Relaxed structures from a DFT study of these cases:
- tricarbonyl(trimethylenemethane)ruthenium adsorbed on a full inhibitor layer of butanal (bound by butanal → C4H7O* + ½ H2; 5.6 per nm²) on bare TiN(100)
- the reaction Ru(tmm)(CO)3 → Ru(tmm)(CO)2* + CO* (Ru(tmm)(CO)3 = tricarbonyl(trimethylenemethane)ruthenium) at a full inhibitor layer of butanal (bound by butanal → C4H7O* + ½ H2; 5.6 per nm²) on bare TiN(100)
- the reaction [C4H7O]* + Ru(tmm)(CO)3 → [C4H7O]Ru(tmm)(CO)2* + CO (Ru(tmm)(CO)3 = tricarbonyl(trimethylenemethane)ruthenium) at a full inhibitor layer of butanal (bound by butanal → C4H7O* + ½ H2; 5.6 per nm²) on bare TiN(100)
- tricarbonyl(trimethylenemethane)ruthenium adsorbed on a full inhibitor layer of butanal (bound by butanal → C4H7O* + ½ H2; 5.6 per nm²), less one molecule per cell, on bare TiN(100)
- the reaction [C4H7O]* + Ru(tmm)(CO)3 → [C4H7O]Ru(tmm)(CO)2* + CO (Ru(tmm)(CO)3 = tricarbonyl(trimethylenemethane)ruthenium) at a full inhibitor layer of butanal (bound by butanal → C4H7O* + ½ H2; 5.6 per nm²), less one molecule per cell, on bare TiN(100)
- the reaction Ru(tmm)(CO)3 → Ru(tmm)(CO)2* + CO* (Ru(tmm)(CO)3 = tricarbonyl(trimethylenemethane)ruthenium) at a full inhibitor layer of butanal (bound by butanal → C4H7O* + ½ H2; 5.6 per nm²), less one molecule per cell, on bare TiN(100)

They can include metastable forms and reference structures, such as a clean host or a free molecule. Learned potentials proposed many of the starting structures, and made any amorphous part.

A slab (C43H69N80O12RuTi80), relaxed in r2SCAN+rVV10 with the first 80 atoms held:
285
Lattice="13.3585 0 0 0 13.3585 0 0 0 32.5" pbc="T T F"
N 0 0 6
N 6.679 0 6
Ti 4.676 0.668 6
Ti 11.355 0.668 6
N 2.672 1.336 6
N 9.351 1.336 6
Ti 0.668 2.004 6
Ti 7.347 2.004 6
N 5.343 2.672 6
N 12.023 2.672 6
Ti 3.34 3.34 6
Ti 10.019 3.34 6
N 1.336 4.008 6
N 8.015 4.008 6
Ti 6.011 4.676 6
Ti 12.691 4.676 6
N 4.008 5.343 6
N 10.687 5.343 6
Ti 2.004 6.011 6
Ti 8.683 6.011 6
N 0 6.679 6
N 6.679 6.679 6
Ti 4.676 7.347 6
Ti 11.355 7.347 6
N 2.672 8.015 6
N 9.351 8.015 6
Ti 0.668 8.683 6
Ti 7.347 8.683 6
N 5.343 9.351 6
N 12.023 9.351 6
Ti 3.34 10.019 6
Ti 10.019 10.019 6
N 1.336 10.687 6
N 8.015 10.687 6
Ti 6.011 11.355 6
Ti 12.691 11.355 6
N 4.008 12.023 6
N 10.687 12.023 6
Ti 2.004 12.691 6
Ti 8.683 12.691 6
Ti 0 0 8.112
Ti 6.679 0 8.112
N 4.676 0.668 8.112
N 11.355 0.668 8.112
Ti 2.672 1.336 8.112
Ti 9.351 1.336 8.112
N 0.668 2.004 8.112
N 7.347 2.004 8.112
Ti 5.343 2.672 8.112
Ti 12.023 2.672 8.112
N 3.34 3.34 8.112
N 10.019 3.34 8.112
Ti 1.336 4.008 8.112
Ti 8.015 4.008 8.112
N 6.011 4.676 8.112
N 12.691 4.676 8.112
Ti 4.008 5.343 8.112
Ti 10.687 5.343 8.112
N 2.004 6.011 8.112
N 8.683 6.011 8.112
Ti 0 6.679 8.112
Ti 6.679 6.679 8.112
N 4.676 7.347 8.112
N 11.355 7.347 8.112
Ti 2.672 8.015 8.112
Ti 9.351 8.015 8.112
N 0.668 8.683 8.112
N 7.347 8.683 8.112
Ti 5.343 9.351 8.112
Ti 12.023 9.351 8.112
N 3.34 10.019 8.112
N 10.019 10.019 8.112
Ti 1.336 10.687 8.112
Ti 8.015 10.687 8.112
N 6.011 11.355 8.112
N 12.691 11.355 8.112
Ti 4.008 12.023 8.112
Ti 10.687 12.023 8.112
N 2.004 12.691 8.112
N 8.683 12.691 8.112
Ti 4.67 0.646 10.217
Ti 11.36 0.662 10.227
N 2.675 1.339 10.231
Ti 0.674 1.999 10.232
Ti 7.364 2.024 10.223
N 5.342 2.666 10.242
N 12.025 2.673 10.231
Ti 3.332 3.368 10.219
Ti 10.012 3.362 10.208
N 1.329 4.006 10.206
Ti 6.012 4.673 10.233
Ti 12.69 4.686 10.23
Ti 8.703 5.997 10.231
N 0.003 6.682 10.245
Ti 4.672 7.341 10.229
Ti 11.337 7.358 10.232
N 2.669 8.017 10.246
Ti 0.65 8.686 10.224
Ti 7.35 8.706 10.238
Ti 3.373 10.027 10.221
Ti 10.029 10.009 10.237
N 1.337 10.682 10.231
Ti 6.001 11.332 10.222
Ti 12.674 11.359 10.227
N 10.682 12.022 10.244
Ti 2.001 12.686 10.214
Ti 8.68 12.667 10.228
N 6.681 13.357 10.238
N 9.356 1.334 10.252
N 8.013 4.011 10.267
N 4.015 5.343 10.273
N 10.693 5.351 10.261
Ti 2.024 5.994 10.26
N 6.689 6.683 10.27
N 9.343 8.014 10.273
N 5.346 9.339 10.279
N 12.021 9.352 10.273
N 8.015 10.687 10.275
N 4.009 12.025 10.26
N 0.001 13.357 10.258
Ti 6.671 0.003 12.212
Ti 2.673 1.328 12.21
Ti 12.036 2.663 12.21
Ti 13.352 6.696 12.232
Ti 1.327 10.691 12.204
N 4.675 0.673 12.329
N 11.357 0.68 12.326
Ti 9.342 1.344 12.308
N 0.669 1.992 12.333
N 7.326 1.98 12.311
Ti 5.329 2.673 12.282
N 3.335 3.318 12.267
N 10.048 3.335 12.262
Ti 1.344 4.027 12.311
N 6.041 4.668 12.319
N 12.689 4.677 12.306
N 8.682 5.983 12.3
Ti 6.674 6.67 12.297
N 4.681 7.313 12.303
N 11.364 7.356 12.329
Ti 2.684 7.974 12.309
N 0.675 8.692 12.33
N 7.316 8.695 12.297
N 3.322 10.042 12.256
N 10.022 10.033 12.312
N 5.996 11.361 12.321
N 12.697 11.365 12.317
Ti 10.69 12.052 12.259
N 2.01 12.689 12.302
N 8.673 12.717 12.32
Ti 8.027 4.005 12.448
N 2.011 6.03 12.373
Ti 0.012 0.014 12.513
Ti 4.013 5.322 12.473
Ti 9.38 8.016 12.453
Ti 5.327 9.352 12.485
Ti 7.998 10.688 12.535
Ti 10.707 5.316 12.562
Ti 12.03 9.372 12.594
Ti 3.999 12.041 12.556
O 8.23 3.638 14.34
O 9.092 7.961 14.3
O 0.07 0.062 14.374
O 4.179 4.916 14.356
O 10.822 5.287 14.38
O 4.878 9.156 14.364
O 12.03 9.438 14.416
O 7.9 10.793 14.367
O 3.894 12.048 14.395
H 9.778 12.216 14.435
C 1.303 4.239 14.47
C 3.61 8.977 14.68
H 3.405 2.446 14.758
C 8.492 2.427 14.777
H 10.608 2.381 14.76
C 4.898 3.906 14.833
H 0.975 6.979 14.815
H 3.026 9.891 14.782
H 11.431 12.872 14.797
C 9.698 1.806 14.923
H 3.517 6.869 14.928
C 2.956 7.796 14.876
C 4.449 2.637 15.001
C 7.95 7.815 14.958
H 1.024 8.716 15.015
H 5.861 0.998 15.125
H 7.616 1.846 15.076
H 0.688 1.878 15.097
H 5.919 4.161 15.127
H 7.862 5.706 15.074
H 6.358 11.85 15.22
C 10.436 12.669 15.189
C 7.361 6.647 15.29
C 1.52 7.79 15.32
H 7.487 8.749 15.275
C 0.276 0.906 15.381
C 7.269 11.283 15.435
H 2.249 12.722 15.424
C 3.164 12.133 15.512
O 1.255 4.467 15.584
C 10.957 5.854 15.578
H 10.648 6.897 15.615
C 11.573 9.465 15.667
C 9.775 0.559 15.765
C 5.175 1.563 15.773
H 10.542 9.122 15.773
H 10.545 11.908 15.962
H 8.76 0.296 16.08
H 4.439 0.817 16.079
H 5.457 6.017 16.116
C 6.295 6.676 16.347
H 5.883 7.688 16.41
H 11.699 4.181 16.607
H 13.302 10.245 16.556
C 0.036 0.61 16.665
H 10.321 0.824 16.68
C 11.414 5.229 16.671
C 12.289 9.877 16.72
H 4.402 10.938 16.707
C 7.682 11.069 16.691
C 3.491 11.531 16.664
H 6.641 2.837 16.793
C 1.304 7.627 16.825
H 8.578 10.467 16.84
H 12.974 12.991 16.893
C 5.91 2.058 17.018
H 1.838 6.686 17.131
H 0.249 7.495 17.056
H 3.182 4.472 17.236
H 1.671 8.514 17.339
H 0.746 2.468 17.396
H 6.441 1.237 17.504
H 7.326 5.269 17.648
H 6.18 12.269 17.59
H 5.197 2.474 17.732
C 6.916 6.282 17.691
H 1.741 12.183 17.668
C 0.329 1.538 17.794
H 7.738 6.959 17.938
H 11.236 6.974 17.856
C 2.663 11.642 17.901
C 6.994 11.605 17.9
C 11.499 5.92 17.994
H 11.675 2.309 18.07
H 10.736 9.487 18.116
C 11.77 9.85 18.12
C 3.627 4.833 18.157
H 4.707 4.856 18.185
H 2.364 10.64 18.239
H 11.241 11.952 18.304
H 1.11 1.106 18.434
H 0.983 4.442 18.42
H 12.532 5.906 18.364
H 6.521 10.781 18.447
H 8.413 13.194 18.366
H 6.19 6.326 18.503
C 12.463 1.834 18.659
O 4.857 8.774 18.75
H 12.345 9.124 18.711
H 9.548 5.346 18.751
C 4.019 7.983 18.783
C 11.847 11.205 18.823
H 3.69 13.351 18.762
H 12.878 11.568 18.853
C 7.943 12.335 18.851
Ru 2.64 6.706 18.96
C 3.399 12.337 19.049
H 12.052 0.913 19.08
C 10.593 5.3 19.06
H 10.846 4.251 19.226
H 8.742 11.669 19.186
C 1.491 4.8 19.309
H 4.305 11.79 19.316
C 2.909 4.698 19.379
H 12.718 2.498 19.487
H 7.413 12.693 19.736
H 11.491 11.134 19.853
H 2.769 12.399 19.939
H 10.696 5.825 20.012
C 1.57 7.799 20.06
H 0.915 4.795 20.226
C 3.486 5.449 20.474
H 4.566 5.507 20.544
O 0.923 8.42 20.781
H 2.958 5.471 21.419

A slab (C36H63N80O9Ti80), relaxed in r2SCAN+rVV10 with the first 80 atoms held:
268
Lattice="13.3585 0 0 0 13.3585 0 0 0 27.5" pbc="T T F"
N 0 0 6
N 6.679 0 6
Ti 4.676 0.668 6
Ti 11.355 0.668 6
N 2.672 1.336 6
N 9.351 1.336 6
Ti 0.668 2.004 6
Ti 7.347 2.004 6
N 5.343 2.672 6
N 12.023 2.672 6
Ti 3.34 3.34 6
Ti 10.019 3.34 6
N 1.336 4.008 6
N 8.015 4.008 6
Ti 6.011 4.676 6
Ti 12.691 4.676 6
N 4.008 5.343 6
N 10.687 5.343 6
Ti 2.004 6.011 6
Ti 8.683 6.011 6
N 0 6.679 6
N 6.679 6.679 6
Ti 4.676 7.347 6
Ti 11.355 7.347 6
N 2.672 8.015 6
N 9.351 8.015 6
Ti 0.668 8.683 6
Ti 7.347 8.683 6
N 5.343 9.351 6
N 12.023 9.351 6
Ti 3.34 10.019 6
Ti 10.019 10.019 6
N 1.336 10.687 6
N 8.015 10.687 6
Ti 6.011 11.355 6
Ti 12.691 11.355 6
N 4.008 12.023 6
N 10.687 12.023 6
Ti 2.004 12.691 6
Ti 8.683 12.691 6
Ti 0 0 8.112
Ti 6.679 0 8.112
N 4.676 0.668 8.112
N 11.355 0.668 8.112
Ti 2.672 1.336 8.112
Ti 9.351 1.336 8.112
N 0.668 2.004 8.112
N 7.347 2.004 8.112
Ti 5.343 2.672 8.112
Ti 12.023 2.672 8.112
N 3.34 3.34 8.112
N 10.019 3.34 8.112
Ti 1.336 4.008 8.112
Ti 8.015 4.008 8.112
N 6.011 4.676 8.112
N 12.691 4.676 8.112
Ti 4.008 5.343 8.112
Ti 10.687 5.343 8.112
N 2.004 6.011 8.112
N 8.683 6.011 8.112
Ti 0 6.679 8.112
Ti 6.679 6.679 8.112
N 4.676 7.347 8.112
N 11.355 7.347 8.112
Ti 2.672 8.015 8.112
Ti 9.351 8.015 8.112
N 0.668 8.683 8.112
N 7.347 8.683 8.112
Ti 5.343 9.351 8.112
Ti 12.023 9.351 8.112
N 3.34 10.019 8.112
N 10.019 10.019 8.112
Ti 1.336 10.687 8.112
Ti 8.015 10.687 8.112
N 6.011 11.355 8.112
N 12.691 11.355 8.112
Ti 4.008 12.023 8.112
Ti 10.687 12.023 8.112
N 2.004 12.691 8.112
N 8.683 12.691 8.112
Ti 4.668 0.644 10.214
Ti 11.356 0.661 10.232
N 2.674 1.337 10.222
N 9.353 1.333 10.248
Ti 0.664 1.971 10.206
Ti 7.359 2.025 10.223
N 5.346 2.665 10.239
N 12.022 2.674 10.226
Ti 3.361 3.359 10.193
Ti 10.008 3.355 10.208
N 1.329 4.009 10.229
Ti 6.012 4.676 10.235
Ti 12.66 4.697 10.208
Ti 2.037 6.026 10.23
Ti 8.707 5.997 10.231
N 0.002 6.684 10.242
Ti 4.673 7.342 10.232
Ti 11.336 7.365 10.234
Ti 0.648 8.688 10.229
Ti 7.355 8.703 10.239
Ti 3.368 10.017 10.227
Ti 10.031 10.009 10.242
N 1.336 10.682 10.236
Ti 6.001 11.332 10.219
Ti 12.675 11.365 10.235
N 10.682 12.021 10.244
Ti 2.002 12.681 10.216
Ti 8.684 12.666 10.228
N 6.682 13.355 10.237
N 8.011 4.011 10.269
N 4.017 5.345 10.266
N 10.69 5.352 10.265
N 6.691 6.682 10.269
N 2.67 8.023 10.251
N 9.344 8.014 10.276
N 5.348 9.34 10.276
N 12.023 9.356 10.278
N 8.017 10.686 10.275
N 4.007 12.02 10.26
N 0 13.353 10.264
Ti 6.668 0 12.21
Ti 2.675 1.333 12.199
Ti 12.037 2.67 12.202
Ti 1.345 4.017 12.2
Ti 0.007 6.684 12.226
Ti 1.324 10.692 12.215
N 4.674 0.674 12.327
N 11.358 0.685 12.328
Ti 9.339 1.343 12.309
N 0.68 2.024 12.322
N 7.321 1.98 12.304
Ti 5.33 2.67 12.275
N 3.314 3.319 12.251
N 10.047 3.334 12.267
N 6.034 4.667 12.328
N 12.718 4.668 12.322
N 8.679 5.98 12.301
Ti 6.677 6.664 12.296
N 4.682 7.31 12.302
N 11.369 7.352 12.331
Ti 2.682 7.986 12.325
N 0.679 8.686 12.343
N 7.325 8.691 12.303
N 3.32 10.039 12.267
N 10.024 10.03 12.32
N 5.996 11.363 12.319
N 12.7 11.373 12.336
Ti 10.695 12.055 12.266
N 2.004 12.694 12.309
N 8.671 12.717 12.32
N 1.998 6.001 12.372
Ti 0.016 0.027 12.517
Ti 8.021 3.998 12.452
Ti 3.996 5.318 12.458
Ti 10.697 5.316 12.533
Ti 9.38 8.016 12.478
Ti 5.338 9.356 12.472
Ti 7.999 10.687 12.531
Ti 3.997 12.041 12.536
Ti 12.035 9.364 12.603
O 8.204 3.6 14.349
O 4.095 4.892 14.338
O 9.119 7.93 14.325
O 4.929 9.197 14.348
O 0.061 0.226 14.385
O 10.778 5.314 14.359
O 12.05 9.414 14.423
O 7.892 10.78 14.369
O 3.87 12.072 14.386
H 9.829 12.108 14.361
C 8.437 2.37 14.744
C 3.676 9.002 14.712
H 10.554 2.291 14.784
H 3.34 2.423 14.756
C 4.815 3.897 14.84
H 3.627 6.894 14.8
C 3.042 7.803 14.847
H 11.429 12.866 14.789
C 9.631 1.725 14.896
H 0.246 2.222 14.857
H 3.108 9.909 14.921
H 7.544 1.788 14.993
C 4.378 2.626 15.016
H 1.109 6.9 15.04
C 7.97 7.796 14.977
H 5.828 4.165 15.15
H 7.839 5.688 15.083
C 10.431 12.602 15.137
H 5.736 0.946 15.196
H 6.312 11.796 15.2
H 2.147 12.844 15.2
C 0.014 1.228 15.262
C 7.354 6.638 15.294
H 11.817 6.834 15.26
H 1.121 8.63 15.338
H 7.512 8.736 15.283
C 11.226 5.932 15.445
C 7.229 11.242 15.427
C 3.042 12.254 15.416
C 1.692 7.711 15.5
C 9.668 0.445 15.689
C 11.669 9.428 15.699
C 5.095 1.578 15.828
H 5.33 6.13 15.821
H 8.639 0.137 15.898
H 10.695 8.968 15.877
H 10.552 11.841 15.907
H 4.341 0.883 16.203
C 6.183 6.668 16.234
H 5.855 7.705 16.354
H 13.354 10.418 16.46
C 13.076 1.084 16.56
C 3.261 11.746 16.637
H 10.115 0.684 16.662
H 6.686 2.798 16.712
C 10.966 5.525 16.693
C 12.399 9.95 16.694
C 7.616 11.023 16.691
H 10.336 4.649 16.828
H 4.158 11.151 16.796
H 12.832 0.087 16.919
H 8.517 10.434 16.861
C 5.886 2.122 17.015
H 13.277 3.152 17.034
C 1.82 7.43 16.998
H 2.385 6.512 17.173
C 13.063 2.206 17.545
H 6.937 5.058 17.491
H 0.84 7.325 17.466
H 2.352 8.249 17.489
H 1.483 12.549 17.461
H 6.342 1.305 17.579
H 10.919 2.542 17.622
C 6.537 6.07 17.597
H 12.034 7.119 17.583
H 6.084 12.216 17.551
H 5.224 2.675 17.685
C 2.358 11.986 17.798
C 11.446 6.254 17.902
C 6.899 11.564 17.883
H 7.298 6.67 18.099
C 11.94 9.949 18.114
H 5.658 6.018 18.244
H 10.966 9.453 18.177
H 1.986 11.029 18.189
H 11.137 11.972 18.172
H 0.513 2.059 18.273
C 11.74 2.315 18.305
H 9.626 7.378 18.252
H 8.3 13.168 18.33
H 6.428 10.743 18.441
H 12.121 5.615 18.487
H 3.382 0.368 18.596
H 12.628 9.351 18.728
C 11.845 11.349 18.724
H 12.816 11.85 18.705
H 11.502 1.377 18.813
C 10.299 6.717 18.802
C 7.827 12.322 18.833
C 3.051 12.742 18.935
H 11.78 3.104 19.058
H 9.709 5.869 19.155
H 8.624 11.669 19.197
H 3.931 12.199 19.287
H 10.674 7.257 19.674
H 7.283 12.702 19.7
H 11.514 11.3 19.764
H 2.379 12.881 19.784

A slab (C36H63N80O9Ti80), relaxed in r2SCAN+rVV10 with the first 80 atoms held:
268
Lattice="13.3585 0 0 0 13.3585 0 0 0 27.5" pbc="T T F"
N 0 0 6
N 6.679 0 6
Ti 4.676 0.668 6
Ti 11.355 0.668 6
N 2.672 1.336 6
N 9.351 1.336 6
Ti 0.668 2.004 6
Ti 7.347 2.004 6
N 5.343 2.672 6
N 12.023 2.672 6
Ti 3.34 3.34 6
Ti 10.019 3.34 6
N 1.336 4.008 6
N 8.015 4.008 6
Ti 6.011 4.676 6
Ti 12.691 4.676 6
N 4.008 5.343 6
N 10.687 5.343 6
Ti 2.004 6.011 6
Ti 8.683 6.011 6
N 0 6.679 6
N 6.679 6.679 6
Ti 4.676 7.347 6
Ti 11.355 7.347 6
N 2.672 8.015 6
N 9.351 8.015 6
Ti 0.668 8.683 6
Ti 7.347 8.683 6
N 5.343 9.351 6
N 12.023 9.351 6
Ti 3.34 10.019 6
Ti 10.019 10.019 6
N 1.336 10.687 6
N 8.015 10.687 6
Ti 6.011 11.355 6
Ti 12.691 11.355 6
N 4.008 12.023 6
N 10.687 12.023 6
Ti 2.004 12.691 6
Ti 8.683 12.691 6
Ti 0 0 8.112
Ti 6.679 0 8.112
N 4.676 0.668 8.112
N 11.355 0.668 8.112
Ti 2.672 1.336 8.112
Ti 9.351 1.336 8.112
N 0.668 2.004 8.112
N 7.347 2.004 8.112
Ti 5.343 2.672 8.112
Ti 12.023 2.672 8.112
N 3.34 3.34 8.112
N 10.019 3.34 8.112
Ti 1.336 4.008 8.112
Ti 8.015 4.008 8.112
N 6.011 4.676 8.112
N 12.691 4.676 8.112
Ti 4.008 5.343 8.112
Ti 10.687 5.343 8.112
N 2.004 6.011 8.112
N 8.683 6.011 8.112
Ti 0 6.679 8.112
Ti 6.679 6.679 8.112
N 4.676 7.347 8.112
N 11.355 7.347 8.112
Ti 2.672 8.015 8.112
Ti 9.351 8.015 8.112
N 0.668 8.683 8.112
N 7.347 8.683 8.112
Ti 5.343 9.351 8.112
Ti 12.023 9.351 8.112
N 3.34 10.019 8.112
N 10.019 10.019 8.112
Ti 1.336 10.687 8.112
Ti 8.015 10.687 8.112
N 6.011 11.355 8.112
N 12.691 11.355 8.112
Ti 4.008 12.023 8.112
Ti 10.687 12.023 8.112
N 2.004 12.691 8.112
N 8.683 12.691 8.112
Ti 4.663 0.628 10.2
Ti 11.368 0.67 10.226
N 2.673 1.338 10.226
N 9.361 1.333 10.249
Ti 0.666 1.987 10.218
Ti 7.374 2.02 10.203
N 5.344 2.667 10.227
N 12.02 2.676 10.233
Ti 3.331 3.37 10.206
Ti 10.005 3.359 10.22
N 1.328 4.008 10.238
Ti 6.02 4.693 10.24
Ti 12.686 4.682 10.222
Ti 2.03 6.013 10.228
Ti 8.695 6.002 10.24
N 0.001 6.683 10.241
Ti 11.332 7.356 10.223
Ti 0.652 8.69 10.229
Ti 7.348 8.692 10.248
Ti 3.369 10.03 10.228
Ti 10.024 10 10.226
N 1.339 10.682 10.236
Ti 6.013 11.326 10.216
Ti 12.685 11.36 10.226
N 10.684 12.02 10.237
Ti 1.983 12.688 10.221
Ti 8.681 12.672 10.219
N 6.682 13.354 10.224
N 13.356 -0.001 10.265
N 8.011 4.012 10.271
N 4.018 5.345 10.275
N 10.691 5.348 10.263
N 6.687 6.684 10.278
Ti 4.674 7.338 10.25
N 2.672 8.024 10.258
N 9.342 8.013 10.276
N 5.346 9.339 10.279
N 12.022 9.352 10.268
N 8.019 10.684 10.267
N 4.006 12.019 10.266
Ti 6.68 -0.001 12.193
Ti 2.664 1.328 12.206
Ti 5.349 2.662 12.204
Ti 12.045 2.668 12.217
Ti -0.001 6.685 12.218
Ti 1.327 10.702 12.218
Ti 10.694 12.038 12.221
N 4.68 0.68 12.279
N 11.352 0.676 12.344
Ti 9.343 1.333 12.312
N 0.675 2.009 12.332
N 7.328 1.97 12.284
N 3.347 3.297 12.261
N 10.047 3.339 12.284
Ti 1.345 4.019 12.297
N 12.708 4.674 12.317
N 1.989 6.027 12.321
N 8.686 5.983 12.288
Ti 6.674 6.657 12.346
N 4.675 7.311 12.34
N 11.363 7.349 12.319
Ti 2.676 8.007 12.324
N 0.674 8.69 12.348
N 7.324 8.701 12.297
N 10.026 10.035 12.316
N 3.324 10.058 12.286
N 6.012 11.366 12.314
N 12.691 11.364 12.316
N 1.994 12.698 12.314
N 8.69 12.708 12.319
Ti 8.005 3.985 12.449
N 6.014 4.654 12.384
Ti 4.002 5.311 12.456
Ti 10.696 5.331 12.536
Ti 9.372 8.028 12.469
Ti 5.343 9.362 12.465
Ti 8.016 10.708 12.542
Ti 4.017 12.054 12.513
Ti 13.349 0.007 12.573
Ti 12.037 9.349 12.556
O 9.062 7.972 14.32
O 0 0.004 14.408
O 8.161 3.561 14.362
O 3.619 4.954 14.367
O 10.779 5.357 14.367
O 4.962 9.267 14.36
O 11.975 9.388 14.396
O 7.948 10.817 14.379
O 4.038 12.346 14.374
C 9.102 2.729 14.735
C 2.681 4.099 14.703
H 5.901 0.817 14.835
H 8.039 0.894 14.843
H 3.467 7.066 14.756
C 3.73 9.167 14.804
C 9.014 1.373 14.878
H 3.018 3.065 14.864
H 10.075 3.195 14.933
C 1.349 4.347 14.863
H 1.007 5.378 14.855
H 7.985 5.637 14.865
C 7.871 7.732 14.854
C 2.983 8.028 14.891
C 7.351 6.497 15.049
H 0.902 7.474 15.013
H 0.709 2.319 15.078
H 12.763 3.5 15.075
H 7.307 8.619 15.147
H 3.278 10.121 15.103
H 10.409 10.502 15.126
H 1.005 11.086 15.134
H 6.239 11.702 15.096
C 3.997 0.016 15.22
H 10.159 12.942 15.202
H 11.097 1.06 15.263
C 4.975 0.922 15.402
C 0.424 3.311 15.439
H 5.474 5.536 15.386
H 11.26 7.075 15.38
C 11.32 9.964 15.405
C 7.148 11.173 15.387
C 10.134 0.624 15.55
C 11.054 6.01 15.498
C 1.656 8.022 15.596
C 0.45 13.028 15.616
H 1.261 9.039 15.664
H 3.075 0.079 15.805
H 5.082 2.99 15.945
C 6.115 6.277 15.865
H 5.539 7.206 15.921
C 0.981 11.84 15.921
H 0.353 0.459 16.361
C 4.945 2.012 16.425
C 11.053 5.421 16.701
C 11.718 9.888 16.68
C 7.376 10.853 16.666
H 10.808 4.363 16.766
H 3.959 2.034 16.902
H 2.168 6.386 16.926
H 12.603 9.299 16.91
H 8.256 10.263 16.912
H 7.026 1.847 17.018
C 0.415 3.326 16.969
C 1.756 7.397 16.987
C 9.993 0.643 17.073
H 2.614 11.182 17.099
H 7.094 4.902 17.232
C 1.561 11.469 17.245
H 0.191 4.326 17.343
C 6.452 5.786 17.274
H 9.075 0.141 17.388
H 9.952 1.675 17.434
H 13.021 2.64 17.369
H 1.393 3.031 17.357
H 10.221 11.209 17.381
H 5.624 11.825 17.362
C 6.038 1.843 17.483
H 0.776 7.333 17.468
H 5.195 9.358 17.473
H 10.837 0.143 17.552
H 2.42 7.988 17.623
H 1.073 10.557 17.612
H 11.528 7.199 17.749
C 6.392 11.147 17.749
H 5.543 5.523 17.822
H 6.981 6.556 17.838
C 11.028 10.598 17.794
H 2.024 0.092 18.015
H 5.921 0.898 18.016
C 11.305 6.152 17.976
H 6.008 2.659 18.209
C 5.735 9.867 18.276
H 11.731 11.3 18.264
C 1.484 12.549 18.315
H 9.742 8.976 18.445
H 12.19 5.743 18.482
H 9.232 6.518 18.482
H 0.449 12.834 18.519
H 6.881 11.666 18.583
H 6.488 9.172 18.657
C 10.116 6.067 18.933
C 10.473 9.667 18.871
H 5.035 10.081 19.086
H 9.874 5.026 19.162
H 1.923 12.195 19.248
H 11.268 9.067 19.321
H 9.987 10.233 19.668
H 10.325 6.58 19.874
